Relaxed structures: Im-3m Na(111) on Pm-3n Nb3Te(110)

5 cells of Na(111) on 4 of Nb3Te(110), with [1-21] along [001]; the film is strained by +2.5% and +0.5% in the plane and −0.7% along its normal. The learned potential PET-MAD placed the film on the substrate, for up to three pairs of terminations. DFT then relaxed up to 6 Å on each side of the interface, with the rest of the substrate held and the rest of the film rigid, and the same atoms of each slab alone.

The interface (Na50Nb96Te32), relaxed in r2SCAN+rVV10:
178
Lattice="-10.5071 0 0 -5.2535 -14.8592 0 0 0 38.4" pbc="T T F"
Te -10.506 -14.847 6.508
Te -5.252 -14.847 6.508
Te -13.138 -11.156 6.512
Te -7.885 -11.156 6.512
Te -10.506 -7.417 6.508
Te -5.252 -7.417 6.508
Te -7.885 -3.726 6.512
Te -2.631 -3.726 6.512
Nb -10.511 -10.302 7.483
Nb -5.258 -10.302 7.483
Nb -13.131 -8.268 7.484
Nb -7.878 -8.268 7.484
Nb -10.511 -2.872 7.483
Nb -5.258 -2.872 7.483
Nb -7.878 -0.839 7.484
Nb -2.624 -0.839 7.484
Nb -14.446 -13.001 8.427
Nb -11.818 -13.002 8.425
Nb -9.192 -13.001 8.427
Nb -6.564 -13.002 8.425
Nb -11.818 -5.572 8.425
Nb -9.192 -5.571 8.427
Nb -6.564 -5.572 8.425
Nb -3.939 -5.571 8.427
Nb -13.133 -10.168 9.266
Nb -7.879 -10.168 9.266
Nb -10.508 -8.402 9.263
Nb -5.254 -8.402 9.263
Nb -7.879 -2.738 9.266
Nb -2.626 -2.738 9.266
Nb -10.508 -0.972 9.263
Nb -5.254 -0.972 9.263
Te -10.506 -11.142 10.229
Te -5.253 -11.142 10.229
Te -7.88 -7.429 10.229
Te -2.627 -7.429 10.229
Te -10.506 -3.713 10.229
Te -5.253 -3.713 10.229
Te -7.88 0.001 10.229
Te -2.627 0.001 10.229
Nb -10.507 -13.929 11.128
Nb -5.254 -13.929 11.128
Nb -13.133 -12.075 11.127
Nb -7.88 -12.075 11.127
Nb -10.507 -6.499 11.128
Nb -5.254 -6.499 11.128
Nb -7.88 -4.646 11.127
Nb -2.626 -4.646 11.127
Nb -11.82 -9.287 12.068
Nb -9.194 -9.287 12.068
Nb -6.567 -9.287 12.068
Nb -3.94 -9.287 12.068
Nb -9.194 -1.857 12.068
Nb -6.567 -1.857 12.068
Nb -3.94 -1.857 12.068
Nb -1.313 -1.857 12.068
Nb -13.134 -13.931 12.996
Nb -7.88 -13.931 12.996
Nb -10.507 -12.073 12.996
Nb -5.253 -12.073 12.996
Nb -7.88 -6.501 12.996
Nb -2.627 -6.501 12.996
Nb -10.507 -4.644 12.996
Nb -5.253 -4.644 12.996
Te -13.134 -11.144 13.925
Te -7.88 -11.144 13.925
Te -10.507 -7.43 13.925
Te -5.253 -7.43 13.925
Te -7.88 -3.715 13.925
Te -2.627 -3.715 13.925
Te -5.253 0 13.925
Te 0 0 13.925
Nb -10.507 -10.216 14.854
Nb -5.253 -10.216 14.854
Nb -13.134 -8.358 14.854
Nb -7.88 -8.358 14.854
Nb -10.507 -2.786 14.854
Nb -5.253 -2.786 14.854
Nb -7.88 -0.929 14.854
Nb -2.627 -0.929 14.854
Nb -14.45 -13.001 15.784
Nb -11.823 -13.002 15.783
Nb -9.193 -12.999 15.782
Nb -6.567 -13 15.785
Nb -11.815 -5.567 15.792
Nb -9.192 -5.573 15.79
Nb -6.569 -5.576 15.791
Nb -3.938 -5.573 15.786
Nb -13.124 -10.238 16.722
Nb -7.876 -10.24 16.743
Nb -10.492 -8.33 16.735
Nb -5.253 -8.327 16.738
Nb -7.894 -2.811 16.732
Nb -2.619 -2.814 16.729
Nb -10.506 -0.901 16.739
Nb -5.274 -0.909 16.714
Te -13.153 -14.82 17.619
Te -7.875 -14.832 17.598
Te -10.495 -11.171 17.605
Te -5.261 -11.166 17.608
Te -7.875 -7.397 17.636
Te -2.616 -7.397 17.6
Te -10.504 -3.751 17.635
Te -5.261 -3.753 17.601
Nb -10.515 -13.904 18.68
Nb -5.264 -13.883 18.727
Nb -13.143 -12.096 18.711
Nb -7.869 -12.121 18.723
Nb -5.245 -6.467 18.745
Nb -7.879 -4.663 18.746
Nb -2.628 -4.665 18.739
Nb -10.498 -6.474 18.753
Nb -11.792 -9.287 19.318
Nb -3.908 -9.3 19.318
Nb -6.598 -1.855 19.313
Nb -1.324 -1.866 19.332
Nb -3.973 -1.849 19.299
Nb -9.17 -9.302 19.365
Nb -6.547 -9.27 19.373
Nb -9.21 -1.838 19.36
Nb -8.162 -14.125 20.319
Nb -10.529 -12.012 20.315
Nb -5.077 -11.902 20.333
Nb -2.537 -6.609 20.31
Nb -5.263 -4.518 20.33
Nb -13.078 -13.997 20.36
Nb -7.833 -6.573 20.372
Nb -10.551 -4.535 20.385
Na -0.035 -0.041 21.84
Na -7.91 -11.178 21.873
Na -2.785 -3.035 21.947
Na -4.868 -7.839 21.977
Na -7.856 -3.346 22.018
Na -13.01 -10.696 22.068
Na -10.621 -8.037 22.102
Na -5.449 -0.835 22.151
Na -7.602 -8.332 23.133
Na -12.356 -5.599 23.394
Na -10.834 -12.771 23.545
Na -7.818 -14.102 23.657
Na -5.391 -5.105 23.8
Na -5.222 -11.324 23.901
Na -10.546 -2.54 23.906
Na -13.771 -14.131 24.446
Na -8.907 -5.557 24.573
Na -3.151 -8.232 25.105
Na -3.436 -2.209 25.309
Na -8.601 -10.862 25.382
Na -6.937 -2.227 25.997
Na -12.1 -11.115 26.391
Na -6.575 -8.012 26.432
Na -6.471 -14.033 26.588
Na -11.961 -5.039 26.646
Na -10.17 -14.006 27.466
Na -4.917 -11.034 27.466
Na -10.17 -8.062 27.466
Na -4.917 -5.09 27.466
Na -10.17 -2.118 27.466
Na -13.659 -14.004 28.694
Na -8.406 -11.033 28.694
Na -3.152 -8.061 28.694
Na -8.406 -5.089 28.694
Na -3.152 -2.117 28.694
Na -6.642 -14.001 30.017
Na -11.896 -11.029 30.017
Na -6.642 -8.058 30.017
Na -11.896 -5.086 30.017
Na -6.642 -2.114 30.017
Na -10.127 -13.993 30.981
Na -4.874 -11.021 30.981
Na -10.127 -8.05 30.981
Na -4.874 -5.078 30.981
Na -10.127 -2.106 30.981
Na -13.595 -13.996 32.118
Na -8.342 -11.024 32.118
Na -3.088 -8.052 32.118
Na -8.342 -5.08 32.118
Na -3.088 -2.108 32.118

The strained slab of Im-3m Na(111) alone (Na50), relaxed in r2SCAN+rVV10:
50
Lattice="-10.5071 0 0 -5.2535 -14.8592 0 0 0 24" pbc="T T F"
Na -13.755 -13.974 6.798
Na -8.486 -11.025 6.8
Na -3.248 -8.045 6.801
Na -8.478 -5.056 6.804
Na -3.236 -2.107 6.791
Na -6.723 -13.994 8.019
Na -11.977 -11.01 8.019
Na -6.729 -8.044 8.013
Na -11.973 -5.075 8.008
Na -6.722 -2.079 8.014
Na -10.213 -13.984 8.912
Na -4.962 -11.016 8.912
Na -10.214 -8.044 8.911
Na -4.963 -5.069 8.904
Na -10.214 -2.103 8.916
Na -13.699 -13.989 10.255
Na -8.447 -11.017 10.258
Na -3.197 -8.043 10.253
Na -8.447 -5.077 10.257
Na -3.196 -2.101 10.255
Na -6.68 -13.991 11.53
Na -11.934 -11.018 11.53
Na -6.68 -8.049 11.53
Na -11.934 -5.075 11.526
Na -6.683 -2.108 11.53
Na -10.168 -13.992 12.557
Na -4.914 -11.02 12.557
Na -10.168 -8.048 12.557
Na -4.914 -5.076 12.557
Na -10.168 -2.104 12.557
Na -13.657 -13.99 13.786
Na -8.404 -11.018 13.786
Na -3.15 -8.047 13.786
Na -8.404 -5.075 13.786
Na -3.15 -2.103 13.786
Na -6.64 -13.987 15.108
Na -11.894 -11.015 15.108
Na -6.64 -8.043 15.108
Na -11.894 -5.072 15.108
Na -6.64 -2.1 15.108
Na -10.125 -13.979 16.073
Na -4.872 -11.007 16.073
Na -10.125 -8.035 16.073
Na -4.872 -5.064 16.073
Na -10.125 -2.092 16.073
Na -13.593 -13.982 17.209
Na -8.339 -11.01 17.209
Na -3.086 -8.038 17.209
Na -8.339 -5.066 17.209
Na -3.086 -2.094 17.209

The interface (Na50Nb96Te32), relaxed in r2SCAN+rVV10:
178
Lattice="-10.5071 0 0 -5.2535 -14.8592 0 0 0 40.32" pbc="T T F"
Te -10.508 -14.849 7.157
Te -5.255 -14.849 7.157
Te -10.508 -7.42 7.157
Te -5.255 -7.42 7.157
Nb -10.507 -10.276 8.245
Nb -5.253 -10.276 8.245
Nb -13.135 -8.15 8.168
Nb -7.882 -8.15 8.168
Nb -10.507 -2.847 8.245
Nb -5.253 -2.847 8.245
Nb -7.882 -0.72 8.168
Nb -2.628 -0.72 8.168
Nb -14.448 -12.995 9.133
Nb -11.815 -12.995 9.133
Nb -9.195 -12.995 9.133
Nb -6.562 -12.995 9.133
Nb -11.815 -5.565 9.133
Nb -9.195 -5.565 9.133
Nb -6.562 -5.565 9.133
Nb -3.941 -5.565 9.133
Nb -13.133 -10.173 9.832
Nb -7.88 -10.173 9.832
Nb -7.88 -2.743 9.832
Nb -2.627 -2.743 9.832
Nb -10.508 -8.408 9.924
Nb -5.255 -8.408 9.924
Nb -10.508 -0.978 9.924
Nb -5.255 -0.978 9.924
Te -10.506 -11.141 10.938
Te -5.252 -11.141 10.938
Te -13.134 -7.439 10.925
Te -7.88 -7.439 10.925
Te -10.506 -3.711 10.938
Te -5.252 -3.711 10.938
Te -7.88 -0.009 10.925
Te -2.627 -0.009 10.925
Nb -10.507 -13.932 11.809
Nb -5.253 -13.932 11.809
Nb -13.133 -12.06 11.79
Nb -7.879 -12.06 11.79
Nb -10.507 -6.502 11.809
Nb -5.253 -6.502 11.809
Nb -7.879 -4.631 11.79
Nb -2.626 -4.631 11.79
Nb -11.82 -9.287 12.747
Nb -9.194 -9.287 12.747
Nb -6.567 -9.287 12.747
Nb -3.94 -9.287 12.747
Nb -9.194 -1.857 12.747
Nb -6.567 -1.857 12.747
Nb -3.94 -1.857 12.747
Nb -1.313 -1.857 12.747
Nb -13.134 -13.931 13.675
Nb -7.88 -13.931 13.675
Nb -10.507 -12.073 13.675
Nb -5.253 -12.073 13.675
Nb -7.88 -6.501 13.675
Nb -2.627 -6.501 13.675
Nb -10.507 -4.644 13.675
Nb -5.253 -4.644 13.675
Te -13.134 -11.144 14.604
Te -7.88 -11.144 14.604
Te -10.507 -7.43 14.604
Te -5.253 -7.43 14.604
Te -7.88 -3.715 14.604
Te -2.627 -3.715 14.604
Te -5.253 0 14.604
Te 0 0 14.604
Nb -10.507 -10.216 15.533
Nb -5.253 -10.216 15.533
Nb -13.134 -8.358 15.533
Nb -7.88 -8.358 15.533
Nb -10.507 -2.786 15.533
Nb -5.253 -2.786 15.533
Nb -7.88 -0.929 15.533
Nb -2.627 -0.929 15.533
Nb -14.452 -13.005 16.465
Nb -11.827 -13.007 16.469
Nb -9.199 -13.004 16.468
Nb -6.576 -13.012 16.469
Nb -11.823 -5.579 16.472
Nb -9.195 -5.582 16.469
Nb -6.572 -5.583 16.47
Nb -3.939 -5.58 16.469
Nb -13.138 -10.244 17.412
Nb -7.889 -10.247 17.412
Nb -10.515 -8.342 17.44
Nb -5.257 -8.345 17.431
Nb -7.878 -2.816 17.4
Nb -2.624 -2.816 17.405
Nb -10.514 -0.913 17.431
Nb -5.264 -0.918 17.418
Te -10.515 -11.161 18.294
Te -5.263 -11.177 18.281
Te -7.886 -7.454 18.302
Te -13.133 -7.437 18.3
Te -5.244 -3.755 18.284
Te -10.504 -3.736 18.287
Te -7.898 -0.001 18.287
Te -2.63 -0.017 18.287
Nb -13.151 -12.134 19.275
Nb -7.888 -12.137 19.269
Nb -7.88 -4.702 19.253
Nb -2.621 -4.69 19.277
Nb -10.518 -13.917 19.393
Nb -5.264 -13.909 19.413
Nb -10.503 -6.468 19.431
Nb -5.254 -6.483 19.418
Nb -6.588 -1.875 20.013
Nb -11.841 -9.285 20.109
Nb -9.194 -9.298 20.132
Nb -6.597 -9.317 20.093
Nb -3.932 -9.307 20.069
Nb -9.182 -1.86 20.088
Nb -3.927 -1.874 20.088
Nb -1.325 -1.853 20.092
Nb -13.065 -14.029 20.996
Nb -8.016 -14.039 20.972
Nb -10.535 -11.938 21.013
Nb -5.263 -11.858 21.029
Nb -7.868 -6.57 20.99
Nb -2.634 -6.562 20.99
Nb -5.211 -4.453 21.039
Nb -10.473 -4.398 21.039
Te -13.155 -11.219 22.046
Te -7.824 -3.777 22.007
Te -7.895 -11.285 22.081
Te -2.57 -3.736 22.068
Na -5.114 -7.642 22.61
Na -5.42 -14.665 22.663
Na -10.623 -6.931 22.915
Na -5.891 -1.485 22.97
Na -10.777 -10.001 23.524
Na -7.854 -8.627 23.56
Na -9.864 -13.617 23.805
Na -9.887 -2.56 23.908
Na -4.831 -10.976 24.235
Na -4.282 -5.001 24.355
Na -2.779 -1.732 24.617
Na -13.238 -13.964 24.747
Na -7.835 -5.375 24.767
Na -13.223 -8.155 25.084
Na -7.984 -11.44 25.393
Na -11.514 -5.102 26.134
Na -6.043 -14.212 26.3
Na -6.309 -2.271 26.367
Na -11.648 -11.296 26.533
Na -6.049 -8.128 26.452
Na -9.724 -8.225 27.041
Na -9.699 -14.211 27.451
Na -9.725 -2.297 27.55
Na -4.526 -11.19 27.698
Na -4.457 -5.195 27.751
Na -13.209 -14.156 28.685
Na -7.956 -11.184 28.685
Na -13.209 -8.212 28.685
Na -7.956 -5.241 28.685
Na -2.702 -2.269 28.685
Na -6.192 -14.155 29.914
Na -11.445 -11.183 29.914
Na -6.192 -8.211 29.914
Na -11.445 -5.239 29.914
Na -6.192 -2.267 29.914
Na -9.682 -14.152 31.236
Na -4.428 -11.18 31.236
Na -9.682 -8.208 31.236
Na -4.428 -5.236 31.236
Na -9.682 -2.264 31.236
Na -13.167 -14.144 32.201
Na -7.913 -11.172 32.201
Na -13.167 -8.2 32.201
Na -7.913 -5.228 32.201
Na -2.659 -2.256 32.201
Na -6.127 -14.146 33.337
Na -11.381 -11.174 33.337
Na -6.127 -8.202 33.337
Na -11.381 -5.231 33.337
Na -6.127 -2.259 33.337

The interface (Na50Nb96Te32), relaxed in r2SCAN+rVV10:
178
Lattice="-10.5071 0 0 -5.2535 -14.8592 0 0 0 40.32" pbc="T T F"
Nb -10.512 -10.348 7.358
Nb -5.258 -10.348 7.358
Nb -13.139 -8.215 7.36
Nb -7.886 -8.215 7.36
Nb -10.512 -2.919 7.358
Nb -5.258 -2.919 7.358
Nb -7.886 -0.786 7.36
Nb -2.632 -0.786 7.36
Nb -14.448 -13.006 8.278
Nb -11.823 -12.997 8.278
Nb -9.194 -13.006 8.278
Nb -6.57 -12.997 8.278
Nb -11.823 -5.567 8.278
Nb -9.194 -5.577 8.278
Nb -6.57 -5.567 8.278
Nb -3.941 -5.577 8.278
Nb -13.134 -10.153 8.94
Nb -7.88 -10.153 8.94
Nb -10.507 -8.415 8.938
Nb -5.253 -8.415 8.938
Nb -7.88 -2.723 8.94
Nb -2.627 -2.723 8.94
Nb -10.507 -0.986 8.938
Nb -5.253 -0.986 8.938
Te -10.504 -11.138 10.064
Te -5.251 -11.138 10.064
Te -13.132 -7.434 10.066
Te -7.878 -7.434 10.066
Te -10.504 -3.708 10.064
Te -5.251 -3.708 10.064
Te -7.878 -0.004 10.066
Te -2.624 -0.004 10.066
Nb -10.505 -13.947 10.901
Nb -5.252 -13.947 10.901
Nb -13.132 -12.056 10.901
Nb -7.878 -12.056 10.901
Nb -10.505 -6.517 10.901
Nb -5.252 -6.517 10.901
Nb -7.878 -4.626 10.901
Nb -2.625 -4.626 10.901
Nb -11.819 -9.287 11.859
Nb -9.193 -9.286 11.86
Nb -6.566 -9.287 11.859
Nb -3.939 -9.286 11.86
Nb -9.193 -1.857 11.86
Nb -6.566 -1.858 11.859
Nb -3.939 -1.857 11.86
Nb -1.312 -1.858 11.859
Nb -13.134 -13.931 12.78
Nb -7.88 -13.931 12.78
Nb -10.507 -12.073 12.78
Nb -5.253 -12.073 12.78
Nb -7.88 -6.501 12.78
Nb -2.627 -6.501 12.78
Nb -10.507 -4.644 12.78
Nb -5.253 -4.644 12.78
Te -13.134 -11.144 13.709
Te -7.88 -11.144 13.709
Te -10.507 -7.43 13.709
Te -5.253 -7.43 13.709
Te -7.88 -3.715 13.709
Te -2.627 -3.715 13.709
Te -5.253 0 13.709
Te 0 0 13.709
Nb -10.507 -10.216 14.638
Nb -5.253 -10.216 14.638
Nb -13.134 -8.358 14.638
Nb -7.88 -8.358 14.638
Nb -10.507 -2.786 14.638
Nb -5.253 -2.786 14.638
Nb -7.88 -0.929 14.638
Nb -2.627 -0.929 14.638
Nb -14.447 -13.002 15.566
Nb -11.82 -13.002 15.566
Nb -9.194 -13.002 15.566
Nb -6.567 -13.002 15.566
Nb -11.82 -5.572 15.566
Nb -9.194 -5.572 15.566
Nb -6.567 -5.572 15.566
Nb -3.94 -5.572 15.566
Nb -13.132 -10.225 16.491
Nb -7.876 -10.226 16.493
Nb -5.258 -8.35 16.493
Nb -10.509 -8.347 16.496
Nb -7.876 -2.798 16.494
Nb -2.623 -2.795 16.493
Nb -10.509 -0.915 16.498
Nb -5.256 -0.922 16.495
Te -13.137 -14.851 17.42
Te -7.876 -14.852 17.422
Te -5.253 -11.159 17.421
Te -10.506 -11.149 17.42
Te -7.881 -7.422 17.424
Te -2.628 -7.42 17.416
Te -10.504 -3.724 17.419
Te -5.253 -3.724 17.424
Nb -10.505 -13.905 18.379
Nb -5.253 -13.893 18.397
Nb -13.13 -12.111 18.371
Nb -7.882 -12.108 18.378
Nb -10.507 -6.471 18.391
Nb -5.256 -6.47 18.382
Nb -7.879 -4.682 18.381
Nb -2.626 -4.684 18.37
Nb -11.818 -9.275 19.199
Nb -9.194 -9.282 19.216
Nb -6.572 -9.294 19.203
Nb -3.944 -9.284 19.193
Nb -9.191 -1.855 19.205
Nb -3.938 -1.855 19.213
Nb -1.31 -1.858 19.204
Nb -6.563 -1.849 19.209
Nb -13.121 -13.963 20.137
Nb -7.889 -13.958 20.138
Nb -10.504 -12.066 20.12
Nb -7.892 -6.538 20.149
Nb -2.625 -6.537 20.133
Nb -10.503 -4.611 20.133
Nb -5.247 -4.623 20.141
Nb -5.254 -12.018 20.154
Te -13.114 -11.093 21.118
Te -7.855 -3.694 21.149
Te -2.622 -3.717 21.139
Te -7.895 -11.139 21.167
Te -10.52 -7.474 21.233
Te -5.26 -7.464 21.167
Te -10.504 -0.004 21.2
Te -5.255 -0.023 21.218
Na -2.505 -1.143 22.706
Na -7.752 -8.569 22.837
Na -13.307 -8.5 22.822
Na -8.034 -1.127 22.837
Na -10.573 -10.593 23.023
Na -5.304 -2.815 22.953
Na -9.447 -5.135 23.293
Na -13.989 -12.78 23.406
Na -6.958 -12.948 23.571
Na -2.361 -4.982 23.931
Na -5.78 -6.061 24.042
Na -10.505 -14.028 24.541
Na -5.223 -10.202 24.916
Na -10.544 -1.947 25.011
Na -10.445 -7.742 25.09
Na -8.657 -10.855 26.096
Na -3.468 -2.122 26.11
Na -3.363 -7.58 26.287
Na -8.334 -4.736 26.306
Na -14.028 -13.891 26.359
Na -12.189 -10.815 26.724
Na -6.83 -1.797 26.982
Na -6.961 -13.876 27.123
Na -6.943 -7.869 27.171
Na -11.856 -4.847 27.329
Na -10.314 -13.805 28.441
Na -5.06 -10.833 28.441
Na -10.314 -7.861 28.441
Na -5.06 -4.889 28.441
Na -10.314 -1.918 28.441
Na -13.803 -13.804 29.67
Na -8.55 -10.832 29.67
Na -3.296 -7.86 29.67
Na -8.55 -4.888 29.67
Na -3.296 -1.916 29.67
Na -6.786 -13.8 30.992
Na -12.04 -10.829 30.992
Na -6.786 -7.857 30.992
Na -12.04 -4.885 30.992
Na -6.786 -1.913 30.992
Na -10.271 -13.792 31.957
Na -5.017 -10.821 31.957
Na -10.271 -7.849 31.957
Na -5.017 -4.877 31.957
Na -10.271 -1.905 31.957
Na -13.739 -13.795 33.093
Na -8.485 -10.823 33.093
Na -3.232 -7.851 33.093
Na -8.485 -4.879 33.093
Na -3.232 -1.908 33.093
